Relaxed structures: Pm-3n Nb3Sn(111) on R-3m Bi2Te2Se(0001)

1 cell of Nb3Sn(111) on 3 of Bi2Te2Se(0001), with [1-10] along [10-10]; the film is strained by −0.3% and −0.3% in the plane and +0.4% along its normal. The learned potential PET-MAD placed the film on the substrate, for up to three pairs of terminations. DFT then relaxed up to 6 Å on each side of the interface, with the rest of the substrate held and the rest of the film rigid, and the same atoms of each slab alone.

The interface (18 Bi, 24 Nb, 9 Se, 8 Sn and 18 Te atoms), relaxed in r2SCAN+rVV10:
77
Lattice="0 7.4588 0 -6.4595 -3.7294 0 0 0 56" pbc="T T F"
Te -6.451 -3.725 7.251
Te -4.298 0.005 7.251
Te -2.145 3.734 7.251
Bi -4.3 -2.481 9.006
Bi -6.453 1.248 9.006
Bi -2.147 1.248 9.006
Se -6.455 -1.24 10.857
Se -2.148 -1.24 10.857
Se -4.302 2.49 10.857
Bi -4.306 0 12.694
Bi 0 0 12.694
Bi -2.153 3.729 12.694
Te -4.306 -2.486 14.453
Te -2.153 1.243 14.453
Te 0 4.973 14.453
Te -2.153 -1.243 17.557
Te -4.306 2.486 17.557
Te 0 2.486 17.557
Bi -4.306 0 19.316
Bi 0 0 19.316
Bi -2.153 3.729 19.316
Se -4.306 -2.486 21.162
Se -2.153 1.243 21.162
Se 0 4.973 21.162
Bi -2.153 -1.243 23.009
Bi -4.306 2.486 23.009
Bi 0 2.486 23.009
Te -4.306 0 24.767
Te 0 0 24.767
Te -2.153 3.729 24.767
Te -4.306 -2.486 27.872
Te -2.153 1.243 27.872
Te 0 4.972 27.872
Bi -2.153 -1.243 29.63
Bi -4.306 2.486 29.63
Bi 0 2.486 29.63
Se -2.147 3.736 31.414
Se -6.459 -3.638 31.465
Se -4.253 0.049 31.51
Bi -2.163 0.695 33.042
Bi -1.096 5.266 33.47
Bi -3.938 4.471 34.751
Te -3.978 0.09 36.014
Te -1.165 3.136 36.048
Te -6.326 2.97 36.093
Nb -5.473 -2.032 37.242
Nb -2.275 5.578 37.22
Nb -3.702 2.694 37.255
Sn -1.665 0.839 38.309
Nb -4.412 -0.095 38.839
Nb -1.095 3.704 38.839
Nb -5.929 2.668 38.872
Sn -3.813 4.575 39.546
Nb -6.442 -1.916 40.362
Nb -3.348 1.817 40.357
Nb -1.667 6.356 40.363
Sn -5.967 0.841 41.151
Nb -3.819 -1.013 41.876
Nb -5.435 3.638 41.873
Nb -2.197 3.646 41.877
Sn -1.664 0.847 42.64
Nb -5.971 -1.014 43.407
Nb -4.359 1.777 43.406
Nb -1.12 5.507 43.406
Sn -3.817 4.574 44.181
Nb -3.266 -0.099 44.985
Nb -1.679 2.704 44.981
Nb -0.047 7.39 44.985
Sn -5.968 0.847 45.571
Nb -5.402 -1.864 46.505
Nb -3.905 2.699 46.508
Nb -2.144 5.437 46.508
Sn -1.663 0.846 47.274
Nb -4.428 0.049 47.864
Nb -6.045 2.58 47.864
Nb -0.976 3.646 47.862
Sn -3.819 4.584 48.768

The strained slab of Pm-3n Nb3Sn(111) alone (24 Nb and 8 Sn atoms), relaxed in r2SCAN+rVV10:
32
Lattice="0 7.4588 0 -6.4595 -3.7294 0 0 0 25.6" pbc="T T F"
Nb -5.315 -2.198 7.162
Nb -3.618 2.968 7.165
Nb -2.482 5.582 7.162
Sn -1.653 0.876 7.645
Nb -4.397 -0.176 8.5
Nb -5.834 2.759 8.5
Nb -1.194 3.783 8.499
Sn -3.808 4.608 9.483
Nb -3.288 1.808 9.955
Nb -0.034 1.824 9.956
Nb -1.647 6.46 9.961
Sn -5.962 0.878 10.794
Nb -3.799 -0.933 11.582
Nb -2.155 3.641 11.582
Nb -5.478 3.66 11.577
Sn -1.66 0.88 12.302
Nb -5.966 -0.981 13.068
Nb -4.355 1.81 13.067
Nb -1.116 5.54 13.068
Sn -3.813 4.607 13.842
Nb -3.262 -0.067 14.646
Nb -1.675 2.737 14.643
Nb -0.043 7.423 14.646
Sn -5.964 0.879 15.232
Nb -5.398 -1.831 16.166
Nb -3.901 2.731 16.169
Nb -2.14 5.47 16.17
Sn -1.659 0.879 16.935
Nb -4.424 0.081 17.525
Nb -6.041 2.612 17.525
Nb -0.972 3.678 17.523
Sn -3.815 4.617 18.43

The interface (18 Bi, 24 Nb, 9 Se, 8 Sn and 18 Te atoms), relaxed in r2SCAN+rVV10:
77
Lattice="0 7.4588 0 -6.4595 -3.7294 0 0 0 56" pbc="T T F"
Te -6.451 -3.725 7.471
Te -4.298 0.005 7.471
Te -2.145 3.734 7.471
Bi -4.3 -2.481 9.226
Bi -6.453 1.248 9.226
Bi -2.147 1.248 9.226
Se -6.455 -1.24 11.077
Se -2.148 -1.24 11.077
Se -4.302 2.49 11.077
Bi -4.306 0 12.914
Bi 0 0 12.914
Bi -2.153 3.729 12.914
Te -4.306 -2.486 14.673
Te -2.153 1.243 14.673
Te 0 4.973 14.673
Te -2.153 -1.243 17.777
Te -4.306 2.486 17.777
Te 0 2.486 17.777
Bi -4.306 0 19.536
Bi 0 0 19.536
Bi -2.153 3.729 19.536
Se -4.306 -2.486 21.382
Se -2.153 1.243 21.382
Se 0 4.973 21.382
Bi -2.153 -1.243 23.229
Bi -4.306 2.486 23.229
Bi 0 2.486 23.229
Te -4.306 0 24.988
Te 0 0 24.988
Te -2.153 3.729 24.988
Te -4.306 -2.486 28.092
Te -2.153 1.243 28.092
Te 0 4.972 28.092
Bi -2.153 -1.243 29.851
Bi -4.306 2.486 29.851
Bi 0 2.486 29.851
Se -2.151 3.727 31.628
Se -4.307 -0.002 31.767
Se -0.001 0.001 31.791
Bi -2.138 1.25 33.539
Bi -4.311 4.956 33.539
Bi -0.019 4.987 33.537
Te -6.423 -1.282 35.339
Te -2.143 -1.18 35.343
Te -4.375 2.474 35.341
Sn -2.161 3.732 37.511
Nb -6.324 -2.034 38.129
Nb -1.546 -0.719 38.136
Nb -5.075 2.758 38.131
Sn -4.312 0.002 38.814
Nb -2.057 1.83 39.624
Nb -3.86 4.604 39.624
Nb -0.551 4.771 39.62
Sn -0.003 0.005 40.503
Nb -5.942 -0.926 41.108
Nb -2.684 -0.941 41.101
Nb -4.303 1.882 41.104
Sn -2.157 3.737 41.901
Nb -4.823 -2.752 42.667
Nb -1.661 0.943 42.666
Nb -6.444 1.833 42.668
Sn -4.308 0.007 43.428
Nb -3.797 2.788 44.146
Nb -0.512 2.787 44.146
Nb -2.155 5.633 44.15
Sn -6.458 -3.724 44.952
Nb -4.341 -1.834 45.797
Nb -2.694 0.894 45.794
Nb -5.882 0.956 45.794
Sn -2.154 3.732 46.245
Nb -0.101 1.885 47.279
Nb -4.784 2.886 47.281
Nb -1.575 6.434 47.281
Sn -4.307 0.008 48.186
Nb -2.254 2.069 48.564
Nb -0.661 4.481 48.563
Nb -3.543 4.662 48.561

The strained slab of Pm-3n Nb3Sn(111) alone (24 Nb and 8 Sn atoms), relaxed in r2SCAN+rVV10:
32
Lattice="0 7.4588 0 -6.4595 -3.7294 0 0 0 25.6" pbc="T T F"
Sn -2.159 3.726 7.28
Nb -6.35 -2.024 8.087
Nb -1.561 -0.76 8.1
Nb -5.049 2.764 8.09
Sn -4.316 -0.004 8.685
Nb -2.05 1.827 9.463
Nb -3.864 4.587 9.46
Nb -0.558 4.771 9.458
Sn -0.005 -0.001 10.4
Nb -2.681 -0.962 10.954
Nb -5.959 -0.931 10.964
Nb -4.295 1.888 10.956
Sn -2.16 3.731 11.769
Nb -4.818 -2.756 12.535
Nb -1.669 0.945 12.536
Nb -6.449 1.818 12.539
Sn -4.31 0.001 13.289
Nb -3.8 2.781 14.007
Nb -0.515 2.781 14.007
Nb -2.157 5.626 14.011
Sn -0.001 -0.001 14.813
Nb -4.344 -1.84 15.658
Nb -5.885 0.949 15.655
Nb -2.696 0.887 15.655
Sn -2.156 3.726 16.106
Nb -0.103 1.878 17.14
Nb -4.786 2.879 17.142
Nb -1.577 6.428 17.142
Sn -4.309 0.002 18.047
Nb -2.257 2.062 18.425
Nb -0.663 4.474 18.424
Nb -3.546 4.655 18.422
